Relaxed structures from a DFT study of an O vacancy holding one H in amorphous In-Zn oxide (In:Zn = 1:3)

They can include metastable forms and reference structures, such as a clean host or a free molecule. Learned potentials proposed many of the starting structures, and made any amorphous part.

A periodic cell (HIn18O80Zn54, charge +1), relaxed in r2SCAN:
153
Lattice="12.3963 0 0 0 12.3963 0 0 0 12.3963" pbc="T T T"
In 10.097 6.803 0.103
Zn 5.494 2.052 0.152
O 2.609 4.548 0.158
O 1.768 7.266 0.189
O 11.095 8.71 0.159
O 10.409 2.118 0.267
O 1.585 1.491 0.366
Zn 7.245 4.468 0.38
Zn 5.228 11.273 0.484
O 9.087 5.041 0.581
Zn 7.225 8.811 0.694
Zn 3.312 8.217 0.926
Zn 0.636 5.732 0.999
O 1.226 10.235 1.113
Zn 12.254 2.044 1.2
Zn 8.666 2.183 1.154
O 4.686 6.721 1.193
O 4.675 0.669 1.339
O 5.685 3.75 1.363
Zn 12.202 11.52 1.371
O 8.725 8.053 1.544
O 6.571 10.355 1.624
Zn 2.788 0.958 1.829
O 12.087 3.885 1.794
In 3.821 4.76 1.79
O 11.399 6.613 2.002
Zn 10.565 8.91 2.042
In 8.451 11.137 1.989
O 7.931 0.691 2.186
In 10.219 4.638 2.331
O 10.491 10.886 2.306
O 1.933 5.515 2.639
O 12.162 0.653 2.652
Zn 5.965 0.627 2.765
O 8.58 3.379 2.776
O 3.427 8.549 2.838
Zn 2.029 9.984 2.918
O 6.826 6.057 3.04
O 2.336 2.426 3.207
In 5.245 7.462 3.189
Zn 0.979 3.911 3.27
O 2.351 11.927 3.272
In 6.466 4.033 3.467
In 8.373 7.324 3.616
Zn 8.429 1.737 3.846
O 4.426 4.502 3.81
Zn 10.862 12.113 3.83
O 10.103 8.533 3.901
O 0.895 8.567 3.98
O 6.499 2.026 4.052
O 9.899 5.677 4.1
In 2.308 6.975 4.075
In 11.615 7.043 4.17
In 1.099 1.048 4.278
O 6.662 8.513 4.294
O 5.575 11.821 4.268
O 8.528 11.041 4.634
Zn 3.578 3.028 4.665
H 3.982 6.887 4.746
Zn 3.701 11.687 4.672
O 9.922 1.1 4.827
O 0.035 2.973 4.796
Zn 6.653 10.368 4.765
O 0.751 5.958 5.203
O 11.837 10.999 5.297
O 3.966 1.239 5.456
Zn 8.633 5.015 5.5
In 10.068 9.864 5.543
Zn 5.872 0.945 5.596
O 2.929 10.167 5.569
O 6.724 4.286 5.714
Zn 10.819 2.525 5.824
O 8.316 6.87 5.774
In 0.932 9.516 5.932
Zn 8.705 0.079 6.063
Zn 0.872 4.142 6.117
O 11.515 8.074 6.214
O 1.206 0.683 6.314
O 2.73 3.576 6.43
O 9.354 3.639 6.54
Zn 5.273 5.146 6.536
In 6.965 8.088 6.743
O 5.862 9.903 6.669
O 7.271 1.043 6.862
O 5.032 7.102 6.867
Zn 9.841 7.32 6.92
In 3.916 8.898 6.863
Zn 7.531 2.955 7.012
O 8.882 9.084 7.103
Zn 12.223 11.993 7.13
In 2.948 1.421 7.234
Zn 0.377 6.689 7.164
O 1.998 7.963 7.168
O 10.036 11.722 7.315
O 11.144 2.272 7.783
O 0.077 4.799 7.815
O 1.009 10.465 7.921
Zn 10.532 4.224 8.101
O 4.206 0.022 8.344
Zn 2.737 4.257 8.298
Zn 5.641 10.976 8.323
O 4.629 4.787 8.358
O 9.853 6.13 8.369
Zn 9.096 10.463 8.48
Zn 10.328 0.753 8.663
Zn 0.332 2.252 8.817
O 6.969 7.191 8.754
O 7.171 3.61 8.859
Zn 5.034 6.654 8.86
O 4.046 9.694 8.898
Zn 2.639 11.165 8.889
O 2.261 2.351 8.953
Zn 1.45 8.604 8.963
O 0.009 7.313 9.107
O 12.167 0.178 9.177
O 7.327 10.44 9.335
Zn 10.602 7.747 9.532
In 8.213 5.63 9.63
O 10.488 9.753 9.69
Zn 12.224 10.689 9.664
Zn 5.452 3.863 9.879
Zn 0.198 5.523 9.854
O 9.702 3.99 10.035
O 2.026 4.91 9.955
Zn 7.556 8.579 10.03
O 9.011 0.627 10.081
In 8.255 2.527 10.236
Zn 4.261 0.659 10.254
O 4.147 7.111 10.497
O 1.212 9.613 10.598
O 2.468 12.189 10.594
O 9.056 7.374 10.716
Zn 4.517 9.067 10.68
O 0.167 2.629 10.758
Zn 7.501 11.72 10.832
O 4.412 2.554 10.914
O 6.574 5.199 11.033
Zn 0.662 0.624 11.065
In 2.254 3.03 11.186
Zn 2.678 6.125 11.294
O 5.747 12.278 11.26
Zn 11.031 3.704 11.513
O 6.311 8.472 11.502
Zn 10.302 10.153 11.586
O 11.749 5.551 11.66
Zn 10.083 0.435 11.778
Zn 5.582 6.651 11.843
Zn 2.273 10.801 11.913
O 11.698 11.76 11.866
O 7.399 2.493 12.093
Zn 0.588 8.714 12.249
O 8.833 11.24 12.216
O 3.923 9.856 12.35

A periodic cell (HIn18O80Zn54, charge +1), relaxed in HSE06:
153
Lattice="12.3963 0 0 0 12.3963 0 0 0 12.3963" pbc="T T T"
In 10.095 6.8 0.105
Zn 5.48 2.096 0.161
O 2.668 4.532 0.151
O 1.774 7.263 0.195
O 11.09 8.697 0.168
O 10.412 2.118 0.26
O 1.585 1.501 0.377
Zn 7.253 4.479 0.38
Zn 5.228 11.288 0.445
O 9.096 5.051 0.599
Zn 7.204 8.805 0.72
Zn 3.323 8.213 0.938
Zn 0.616 5.762 1.02
O 1.222 10.228 1.12
Zn 12.247 2.04 1.22
Zn 8.673 2.204 1.155
O 4.705 6.726 1.209
O 4.688 0.68 1.325
O 5.689 3.772 1.365
Zn 12.196 11.509 1.381
O 8.712 8.03 1.546
O 6.6 10.4 1.582
Zn 2.797 0.962 1.837
O 12.061 3.885 1.812
In 3.831 4.78 1.793
In 8.47 11.176 1.871
O 11.389 6.619 2.022
Zn 10.535 8.895 2.05
O 7.951 0.697 2.178
In 10.21 4.654 2.345
O 10.462 10.876 2.299
O 1.935 5.511 2.628
O 12.149 0.635 2.67
Zn 5.979 0.598 2.759
O 8.584 3.39 2.779
O 3.42 8.528 2.853
Zn 2.031 9.98 2.923
O 6.81 6.045 3.083
O 2.319 2.416 3.218
In 5.226 7.434 3.224
Zn 0.971 3.909 3.268
O 2.35 11.929 3.279
In 6.45 4.023 3.463
In 8.351 7.328 3.62
Zn 8.428 1.743 3.838
O 4.418 4.486 3.796
Zn 10.832 12.096 3.841
O 10.085 8.52 3.912
O 6.496 2.025 4.026
O 0.886 8.562 3.992
O 9.879 5.692 4.101
In 2.283 6.971 4.059
In 11.598 7.044 4.181
O 6.652 8.525 4.238
In 1.09 1.047 4.274
O 5.576 11.813 4.27
Zn 3.562 3.022 4.668
H 3.957 6.861 4.746
O 8.54 11.034 4.708
Zn 3.699 11.689 4.682
O 9.911 1.102 4.831
O 0.036 2.967 4.803
Zn 6.673 10.368 4.758
O 0.74 5.952 5.176
O 11.82 10.964 5.306
O 3.967 1.237 5.469
Zn 8.6 5.017 5.485
In 10.061 9.839 5.547
Zn 5.878 0.952 5.576
O 2.925 10.155 5.57
O 6.711 4.273 5.711
Zn 10.811 2.528 5.823
O 8.276 6.877 5.773
In 0.934 9.509 5.93
Zn 8.717 0.078 6.091
Zn 0.869 4.145 6.118
O 11.506 8.049 6.209
O 1.206 0.665 6.297
O 2.721 3.566 6.434
O 9.357 3.663 6.536
Zn 5.279 5.159 6.539
O 5.859 9.882 6.666
O 7.271 1.06 6.848
In 6.968 8.097 6.775
O 5.036 7.113 6.869
Zn 9.821 7.297 6.899
In 3.912 8.895 6.857
Zn 7.542 2.964 7.022
O 8.893 9.069 7.111
Zn 12.22 11.982 7.125
In 2.932 1.413 7.223
Zn 0.374 6.691 7.16
O 1.994 7.968 7.152
O 10.056 11.734 7.342
O 11.152 2.289 7.784
O 0.078 4.81 7.811
O 1.008 10.458 7.917
Zn 10.532 4.237 8.094
O 4.188 0.015 8.33
Zn 2.751 4.235 8.309
Zn 5.632 10.961 8.319
O 4.635 4.787 8.359
O 9.844 6.141 8.374
Zn 9.12 10.451 8.476
Zn 10.342 0.771 8.662
Zn 0.336 2.249 8.829
O 6.97 7.189 8.763
O 2.27 2.336 8.945
O 7.19 3.619 8.874
Zn 5.036 6.649 8.863
O 4.043 9.68 8.889
Zn 2.645 11.162 8.893
Zn 1.439 8.605 8.952
O 0.014 7.31 9.11
O 12.177 0.187 9.184
O 7.341 10.428 9.316
Zn 10.605 7.746 9.529
In 8.222 5.641 9.637
O 10.505 9.748 9.691
Zn 12.234 10.697 9.656
Zn 5.465 3.868 9.879
Zn 0.213 5.529 9.858
O 9.707 4.011 10.048
O 2.03 4.898 9.965
Zn 7.557 8.576 10.043
O 9.01 0.674 10.068
Zn 4.256 0.664 10.24
In 8.268 2.562 10.257
O 4.147 7.105 10.501
O 1.208 9.608 10.598
O 2.47 12.18 10.602
O 9.064 7.368 10.724
Zn 4.515 9.059 10.682
O 0.186 2.638 10.766
Zn 7.512 11.741 10.78
O 4.41 2.556 10.907
O 6.588 5.209 11.035
Zn 0.681 0.629 11.074
In 2.259 3.035 11.194
O 5.745 12.246 11.205
Zn 2.687 6.112 11.308
Zn 11.044 3.713 11.522
O 6.315 8.472 11.511
Zn 10.337 10.152 11.583
Zn 10.11 0.451 11.736
O 11.752 5.563 11.672
Zn 5.582 6.657 11.839
Zn 2.271 10.78 11.909
O 11.71 11.765 11.872
O 7.4 2.504 12.095
O 8.856 11.258 12.156
Zn 0.589 8.71 12.255
O 3.923 9.851 12.351

A periodic cell (HIn18O80Zn54, charge -1), relaxed in r2SCAN:
153
Lattice="12.3963 0 0 0 12.3963 0 0 0 12.3963" pbc="T T T"
In 10.113 6.795 0.098
Zn 5.473 2.084 0.17
O 2.524 4.586 0.203
O 1.832 7.306 0.235
O 11.093 8.714 0.162
O 10.391 2.129 0.261
O 1.564 1.493 0.373
Zn 7.229 4.505 0.4
Zn 5.173 11.278 0.496
O 9.093 5.039 0.588
Zn 7.141 8.757 0.758
Zn 0.705 5.73 1.046
Zn 3.389 8.314 0.962
O 1.202 10.23 1.118
Zn 12.23 2.029 1.212
Zn 8.662 2.228 1.167
O 4.649 6.749 1.164
O 4.644 0.691 1.354
O 5.66 3.795 1.356
Zn 12.198 11.514 1.399
O 8.708 8.03 1.531
O 6.59 10.398 1.564
O 12.067 3.866 1.794
In 3.805 4.86 1.807
Zn 2.749 0.941 1.86
In 8.442 11.184 1.88
O 11.432 6.597 1.978
Zn 10.513 8.915 2.027
O 7.931 0.724 2.193
O 10.448 10.886 2.285
In 10.224 4.653 2.354
O 3.848 9.177 2.605
O 12.087 0.642 2.66
Zn 5.962 0.675 2.756
O 8.566 3.409 2.79
O 1.905 5.471 2.752
Zn 2.086 9.896 2.915
O 6.736 6.113 3.07
O 2.258 2.354 3.248
Zn 0.948 3.859 3.287
O 2.284 11.914 3.28
In 5.041 7.576 3.404
In 6.42 4.09 3.491
In 8.346 7.312 3.606
O 4.354 4.37 3.789
Zn 10.768 12.099 3.835
Zn 8.4 1.777 3.867
O 10.141 8.495 3.875
O 1.096 8.447 4.02
O 6.48 2.069 4.063
O 9.919 5.691 4.111
In 11.74 7.054 4.111
O 5.608 11.849 4.239
In 1.025 0.983 4.306
O 6.711 8.55 4.323
In 2.585 6.619 4.449
Zn 3.723 11.657 4.573
Zn 3.506 2.945 4.701
Zn 6.688 10.401 4.733
O 8.577 11.058 4.684
O 9.881 1.114 4.841
O 12.359 2.938 4.797
O 0.697 5.888 5.285
O 11.828 10.974 5.263
O 3.945 1.167 5.478
Zn 8.572 5.037 5.489
In 10.084 9.813 5.52
Zn 5.851 0.949 5.597
O 6.611 4.393 5.745
O 2.932 10.276 5.652
Zn 10.75 2.55 5.832
O 8.35 6.896 5.773
In 0.971 9.498 5.893
H 3.345 5.58 5.976
Zn 8.685 0.091 6.097
Zn 0.796 4.07 6.16
O 11.544 8.085 6.189
O 1.122 0.646 6.345
Zn 4.935 5.223 6.323
O 2.581 3.346 6.473
O 9.285 3.66 6.544
In 7.002 8.136 6.725
O 5.911 9.981 6.659
In 3.944 8.941 6.832
O 7.253 1.096 6.857
O 5.1 7.216 6.867
Zn 9.888 7.297 6.888
Zn 7.403 3.04 6.994
O 8.93 9.079 7.124
Zn 12.159 11.94 7.133
Zn 0.393 6.673 7.167
O 2.012 7.978 7.168
In 2.884 1.327 7.254
O 10.04 11.749 7.34
O 11.116 2.301 7.792
O 0.055 4.769 7.873
O 0.986 10.459 7.926
Zn 10.492 4.233 8.109
Zn 2.755 4.199 8.284
O 4.619 4.769 8.334
Zn 5.642 11.002 8.312
O 4.205 0.03 8.384
O 9.849 6.139 8.365
Zn 9.101 10.468 8.485
Zn 10.316 0.787 8.674
Zn 0.319 2.282 8.819
Zn 5.059 6.625 8.792
O 6.991 7.216 8.758
O 7.151 3.627 8.874
Zn 1.444 8.607 8.949
O 4.05 9.712 8.866
Zn 2.635 11.145 8.902
O 2.248 2.312 9.004
O 0.01 7.304 9.089
O 12.139 0.193 9.206
O 7.33 10.455 9.345
Zn 10.604 7.745 9.521
In 8.196 5.649 9.624
O 10.492 9.753 9.689
Zn 12.226 10.697 9.661
Zn 0.21 5.507 9.849
Zn 5.419 3.894 9.873
O 2.05 4.914 9.955
O 8.986 0.665 10.072
O 9.68 4.012 10.052
Zn 7.557 8.587 10.053
Zn 4.228 0.683 10.284
In 8.224 2.558 10.253
O 4.151 7.094 10.434
Zn 4.526 9.036 10.625
O 1.183 9.594 10.598
O 2.439 12.189 10.59
O 9.07 7.377 10.718
O 0.141 2.654 10.766
Zn 7.47 11.752 10.826
O 4.385 2.59 10.941
O 6.572 5.209 11.037
Zn 0.653 0.643 11.062
In 2.229 3.062 11.207
Zn 2.682 6.157 11.3
O 5.745 12.355 11.291
Zn 11.018 3.731 11.531
O 6.305 8.457 11.509
Zn 10.329 10.167 11.583
Zn 10.092 0.464 11.742
O 11.762 5.568 11.651
Zn 5.542 6.643 11.84
Zn 2.233 10.797 11.91
O 11.694 11.775 11.885
O 7.386 2.518 12.115
O 3.922 9.915 12.213
O 8.849 11.276 12.156
Zn 0.598 8.696 12.283

A periodic cell (HIn18O80Zn54, charge -1), relaxed in HSE06:
153
Lattice="12.3963 0 0 0 12.3963 0 0 0 12.3963" pbc="T T T"
In 10.116 6.792 0.1
Zn 5.457 2.132 0.183
O 2.563 4.574 0.204
O 1.832 7.303 0.24
O 11.086 8.703 0.173
O 10.392 2.127 0.254
O 1.562 1.502 0.382
Zn 7.237 4.517 0.404
Zn 5.182 11.292 0.452
O 9.102 5.052 0.604
Zn 7.124 8.757 0.78
Zn 3.403 8.308 0.967
Zn 0.7 5.755 1.067
O 1.2 10.226 1.124
Zn 12.222 2.024 1.231
Zn 8.668 2.244 1.168
O 4.662 6.747 1.162
O 4.658 0.702 1.338
O 5.662 3.821 1.358
Zn 12.19 11.502 1.407
O 8.691 8.014 1.541
O 6.611 10.432 1.531
O 12.04 3.863 1.812
In 3.811 4.882 1.812
In 8.455 11.215 1.793
Zn 2.76 0.946 1.866
O 11.425 6.601 1.997
Zn 10.481 8.902 2.036
O 7.949 0.725 2.183
O 10.42 10.876 2.28
In 10.217 4.67 2.366
O 3.85 9.164 2.612
Zn 5.974 0.646 2.748
O 12.077 0.623 2.678
O 1.907 5.465 2.745
O 8.57 3.421 2.787
Zn 2.094 9.894 2.919
O 6.721 6.107 3.103
O 2.243 2.348 3.253
Zn 0.94 3.857 3.283
O 2.287 11.92 3.287
In 5.024 7.577 3.435
In 6.399 4.087 3.488
In 8.325 7.312 3.613
O 4.345 4.353 3.775
Zn 10.743 12.083 3.847
Zn 8.398 1.787 3.854
O 10.123 8.482 3.888
O 6.477 2.07 4.032
O 1.075 8.45 4.027
O 9.901 5.704 4.111
In 11.73 7.059 4.12
O 5.608 11.842 4.242
In 1.022 0.985 4.299
O 6.699 8.553 4.303
In 2.576 6.616 4.438
Zn 3.72 11.66 4.591
Zn 3.49 2.94 4.701
Zn 6.703 10.402 4.742
O 8.589 11.049 4.738
O 9.869 1.118 4.84
O 12.363 2.935 4.806
O 0.697 5.889 5.264
O 11.812 10.943 5.277
O 3.946 1.168 5.487
Zn 8.545 5.033 5.474
In 10.079 9.789 5.523
Zn 5.855 0.963 5.572
O 2.93 10.252 5.647
O 6.604 4.373 5.736
Zn 10.746 2.548 5.832
O 8.316 6.894 5.774
In 0.971 9.489 5.89
H 3.326 5.558 5.974
Zn 8.697 0.092 6.117
Zn 0.798 4.076 6.159
O 11.533 8.061 6.186
O 1.131 0.628 6.324
Zn 4.938 5.227 6.324
O 2.576 3.339 6.478
O 9.292 3.679 6.542
In 6.996 8.135 6.74
O 5.904 9.96 6.663
O 7.253 1.109 6.837
In 3.937 8.933 6.832
O 5.096 7.221 6.872
Zn 9.866 7.277 6.871
Zn 7.419 3.045 7.007
O 8.932 9.066 7.121
Zn 12.163 11.932 7.127
In 2.873 1.327 7.244
Zn 0.391 6.674 7.161
O 2.006 7.984 7.157
O 10.052 11.76 7.362
O 11.127 2.313 7.792
O 0.055 4.782 7.867
O 0.985 10.455 7.924
Zn 10.494 4.242 8.103
Zn 2.768 4.184 8.295
O 4.625 4.764 8.34
Zn 5.631 10.988 8.312
O 4.185 0.027 8.369
O 9.842 6.149 8.371
Zn 9.12 10.453 8.476
Zn 10.329 0.801 8.673
Zn 0.323 2.278 8.832
Zn 5.064 6.617 8.793
O 6.995 7.212 8.762
O 7.171 3.629 8.889
Zn 1.428 8.61 8.94
O 4.045 9.702 8.861
Zn 2.638 11.146 8.905
O 2.256 2.3 9
O 0.013 7.301 9.093
O 12.148 0.202 9.213
O 7.343 10.445 9.327
Zn 10.606 7.744 9.519
In 8.206 5.66 9.631
O 10.505 9.749 9.69
Zn 12.233 10.706 9.658
Zn 5.435 3.895 9.874
Zn 0.222 5.513 9.85
O 2.053 4.904 9.967
O 8.987 0.708 10.063
O 9.686 4.031 10.063
Zn 7.556 8.582 10.06
Zn 4.222 0.69 10.27
In 8.239 2.59 10.278
O 4.151 7.089 10.434
Zn 4.523 9.029 10.626
O 1.177 9.592 10.6
O 2.44 12.182 10.598
O 9.078 7.371 10.727
O 0.159 2.662 10.775
Zn 7.484 11.77 10.777
O 4.382 2.593 10.938
O 6.591 5.217 11.038
Zn 0.671 0.648 11.073
In 2.232 3.071 11.215
O 5.744 12.325 11.235
Zn 2.691 6.146 11.315
Zn 11.031 3.739 11.541
O 6.311 8.458 11.515
Zn 10.354 10.162 11.581
Zn 10.114 0.473 11.71
O 11.764 5.578 11.662
Zn 5.545 6.649 11.828
Zn 2.233 10.777 11.907
O 11.703 11.776 11.889
O 7.385 2.529 12.119
O 8.867 11.287 12.108
O 3.923 9.91 12.211
Zn 0.596 8.697 12.291

A periodic cell (HIn18O80Zn54, charge +1), relaxed in r2SCAN:
153
Lattice="12.3963 0 0 0 12.3963 0 0 0 12.3963" pbc="T T T"
Zn 5.494 2.014 0.139
O 2.551 4.582 0.134
In 10.094 6.794 0.098
O 1.789 7.291 0.204
O 11.08 8.709 0.159
O 10.403 2.13 0.259
O 1.577 1.496 0.362
Zn 7.223 4.491 0.382
Zn 5.21 11.285 0.485
O 9.07 5.045 0.606
Zn 7.176 8.783 0.726
Zn 3.333 8.264 0.945
Zn 0.667 5.727 1
O 1.194 10.253 1.102
Zn 12.249 2.045 1.198
Zn 8.67 2.193 1.151
O 4.71 6.774 1.19
O 4.654 0.677 1.352
O 5.654 3.783 1.407
Zn 12.17 11.527 1.364
O 8.7 8.027 1.541
O 6.563 10.371 1.608
In 3.832 4.862 1.697
Zn 2.765 0.95 1.834
O 12.108 3.883 1.795
In 8.438 11.152 1.922
O 11.42 6.595 1.984
Zn 10.531 8.908 2.031
O 7.921 0.702 2.179
In 10.245 4.636 2.329
O 10.46 10.883 2.289
O 12.116 0.653 2.643
O 1.996 5.503 2.656
Zn 5.957 0.625 2.761
O 8.606 3.364 2.792
O 3.5 8.752 2.798
Zn 1.999 10.001 2.904
O 6.758 6.055 3.115
O 2.316 2.397 3.227
Zn 1.002 3.921 3.273
In 5.156 7.499 3.339
O 2.319 11.941 3.285
In 6.559 4.021 3.451
In 8.362 7.305 3.609
O 4.402 4.355 3.839
Zn 10.815 12.096 3.825
Zn 8.422 1.707 3.853
O 10.112 8.511 3.884
O 0.945 8.537 3.984
O 6.482 2.031 4.051
O 9.907 5.681 4.089
In 11.661 7.045 4.139
In 2.435 6.979 4.16
In 1.038 1.023 4.279
H 4.212 5.189 4.316
O 6.7 8.531 4.302
O 5.58 11.82 4.256
Zn 3.702 11.657 4.646
Zn 3.491 2.874 4.724
Zn 6.68 10.384 4.747
O 8.554 11.052 4.655
O 9.92 1.103 4.837
O 0.023 2.972 4.783
O 0.764 5.947 5.199
O 11.833 10.992 5.276
O 3.975 1.163 5.513
Zn 8.671 5.019 5.505
In 10.077 9.836 5.525
Zn 5.886 0.918 5.602
O 2.915 10.204 5.615
O 6.746 4.271 5.709
Zn 10.824 2.524 5.831
O 8.323 6.863 5.778
In 0.934 9.509 5.924
Zn 8.726 0.069 6.085
Zn 0.856 4.139 6.11
O 11.521 8.076 6.199
O 1.166 0.695 6.325
O 2.708 3.534 6.434
O 9.358 3.636 6.547
Zn 5.432 5.148 6.682
In 6.977 8.109 6.724
O 5.861 9.912 6.652
O 5.046 7.096 6.831
In 3.915 8.888 6.84
O 7.28 1.032 6.867
Zn 9.856 7.316 6.912
Zn 7.555 2.935 7.019
Zn 0.384 6.683 7.149
O 8.893 9.085 7.101
Zn 12.199 11.978 7.13
O 1.998 7.96 7.179
In 2.917 1.368 7.268
O 10.059 11.729 7.336
O 11.137 2.281 7.792
O 0.069 4.795 7.812
O 0.991 10.463 7.922
Zn 10.527 4.228 8.111
Zn 2.736 4.25 8.282
Zn 5.634 10.973 8.302
O 4.207 0.013 8.371
O 4.62 4.818 8.398
O 9.842 6.13 8.365
Zn 9.097 10.464 8.475
Zn 10.326 0.768 8.678
O 6.955 7.207 8.746
Zn 0.329 2.256 8.814
O 7.149 3.624 8.853
Zn 5.01 6.711 8.855
O 4.049 9.686 8.877
Zn 2.633 11.139 8.895
O 2.259 2.354 8.964
Zn 1.435 8.601 8.962
O 12.392 7.31 9.092
O 12.163 0.188 9.19
O 7.32 10.455 9.326
Zn 10.596 7.748 9.53
In 8.2 5.646 9.625
O 10.481 9.752 9.688
Zn 12.215 10.694 9.661
Zn 0.185 5.518 9.837
Zn 5.437 3.883 9.908
O 2.022 4.925 9.93
O 9.681 4.003 10.043
Zn 7.556 8.593 10.029
O 8.988 0.657 10.075
In 8.228 2.551 10.246
Zn 4.246 0.665 10.267
O 4.131 7.136 10.492
O 1.197 9.61 10.597
O 2.458 12.191 10.586
O 9.048 7.376 10.714
Zn 4.511 9.089 10.669
O 0.157 2.64 10.754
Zn 7.483 11.739 10.813
O 4.396 2.573 10.932
O 6.562 5.216 11.039
Zn 0.656 0.63 11.062
In 2.239 3.045 11.178
Zn 2.638 6.168 11.257
O 5.761 12.361 11.298
Zn 11.027 3.712 11.505
O 6.306 8.498 11.493
O 11.744 5.556 11.649
Zn 10.3 10.157 11.581
Zn 10.08 0.453 11.754
Zn 5.572 6.683 11.83
Zn 2.246 10.81 11.911
O 11.683 11.768 11.858
O 7.38 2.531 12.114
O 8.829 11.261 12.181
Zn 0.579 8.713 12.263
O 3.916 9.897 12.316

A periodic cell (HIn18O80Zn54, charge +1), relaxed in HSE06:
153
Lattice="12.3963 0 0 0 12.3963 0 0 0 12.3963" pbc="T T T"
Zn 5.483 2.049 0.141
O 2.601 4.569 0.129
In 10.095 6.792 0.1
O 1.794 7.289 0.209
O 11.074 8.697 0.17
O 10.404 2.129 0.252
O 1.575 1.507 0.373
Zn 7.228 4.502 0.381
Zn 5.21 11.301 0.451
O 9.079 5.056 0.621
Zn 7.151 8.779 0.759
Zn 0.656 5.752 1.019
Zn 3.351 8.261 0.953
O 1.189 10.249 1.107
Zn 12.24 2.04 1.219
Zn 8.677 2.217 1.152
O 4.728 6.774 1.199
O 4.665 0.688 1.343
O 5.655 3.802 1.407
Zn 12.161 11.516 1.373
O 8.684 8.007 1.548
O 6.589 10.414 1.574
In 3.842 4.885 1.699
Zn 2.772 0.957 1.843
O 12.08 3.881 1.814
In 8.454 11.191 1.82
O 11.411 6.599 2.002
Zn 10.496 8.895 2.04
O 7.939 0.709 2.169
In 10.235 4.656 2.342
O 10.43 10.874 2.283
O 1.998 5.494 2.643
O 12.104 0.634 2.663
Zn 5.969 0.599 2.755
O 8.603 3.38 2.793
O 3.502 8.75 2.801
Zn 2.012 9.999 2.902
O 2.3 2.388 3.24
O 6.742 6.045 3.15
Zn 0.992 3.917 3.27
O 2.319 11.945 3.293
In 6.545 4.014 3.443
In 5.127 7.475 3.395
In 8.338 7.306 3.614
Zn 8.422 1.717 3.843
O 4.389 4.34 3.828
Zn 10.788 12.077 3.837
O 10.094 8.495 3.897
O 6.48 2.032 4.026
O 0.941 8.525 3.995
O 9.888 5.693 4.091
In 2.416 6.969 4.142
In 11.65 7.045 4.148
In 1.032 1.022 4.276
H 4.203 5.172 4.296
O 6.685 8.534 4.266
O 5.582 11.814 4.26
Zn 3.479 2.867 4.729
Zn 6.696 10.381 4.741
O 8.565 11.042 4.718
Zn 3.7 11.658 4.657
O 9.908 1.103 4.839
O 0.024 2.963 4.793
O 0.759 5.938 5.172
O 11.817 10.956 5.287
O 3.976 1.163 5.526
Zn 8.637 5.017 5.489
In 10.072 9.811 5.529
Zn 5.89 0.928 5.581
O 2.913 10.19 5.618
O 6.731 4.26 5.704
Zn 10.814 2.524 5.83
O 8.287 6.866 5.779
In 0.937 9.499 5.92
Zn 8.735 0.067 6.108
Zn 0.853 4.139 6.112
O 11.514 8.049 6.194
O 1.17 0.675 6.309
O 2.699 3.526 6.439
O 9.36 3.656 6.544
Zn 5.426 5.165 6.667
In 6.978 8.116 6.749
O 5.858 9.892 6.652
O 7.28 1.05 6.85
O 5.05 7.109 6.839
In 3.911 8.885 6.837
Zn 9.837 7.294 6.892
Zn 7.562 2.945 7.028
Zn 0.383 6.684 7.143
O 8.902 9.07 7.106
Zn 12.2 11.965 7.126
O 1.996 7.964 7.163
In 2.904 1.361 7.258
O 10.071 11.74 7.359
O 11.145 2.296 7.792
O 0.069 4.806 7.808
O 0.991 10.455 7.919
Zn 10.527 4.239 8.102
Zn 2.753 4.229 8.295
Zn 5.625 10.959 8.297
O 4.189 0.007 8.36
O 4.63 4.814 8.391
O 9.835 6.141 8.37
Zn 9.116 10.453 8.472
Zn 10.339 0.783 8.675
Zn 0.332 2.252 8.826
O 6.961 7.206 8.753
O 7.171 3.63 8.868
Zn 5.019 6.699 8.858
O 4.045 9.673 8.871
Zn 2.637 11.136 8.901
O 2.267 2.339 8.957
Zn 1.42 8.603 8.95
O -0.001 7.306 9.095
O 12.172 0.196 9.196
O 7.33 10.447 9.312
Zn 10.598 7.748 9.527
In 8.211 5.657 9.632
O 10.494 9.748 9.689
Zn 12.223 10.701 9.657
Zn 0.2 5.525 9.84
Zn 5.452 3.886 9.904
O 2.027 4.913 9.94
Zn 7.555 8.589 10.044
O 8.989 0.702 10.063
O 9.688 4.024 10.054
Zn 4.241 0.672 10.254
In 8.245 2.584 10.267
O 4.134 7.129 10.492
O 1.192 9.605 10.597
O 2.459 12.184 10.594
O 9.057 7.37 10.723
Zn 4.51 9.077 10.67
O 0.176 2.649 10.761
Zn 7.492 11.763 10.766
O 4.393 2.577 10.923
O 6.578 5.225 11.038
Zn 0.674 0.635 11.072
In 2.243 3.051 11.185
Zn 2.65 6.156 11.272
O 5.763 12.354 11.261
Zn 11.041 3.72 11.514
O 6.311 8.498 11.505
Zn 10.329 10.154 11.579
Zn 10.104 0.466 11.716
O 11.748 5.566 11.66
Zn 5.573 6.688 11.825
Zn 2.244 10.788 11.907
O 11.693 11.773 11.862
O 7.382 2.544 12.114
O 8.85 11.277 12.126
Zn 0.58 8.711 12.271
O 3.919 9.896 12.31
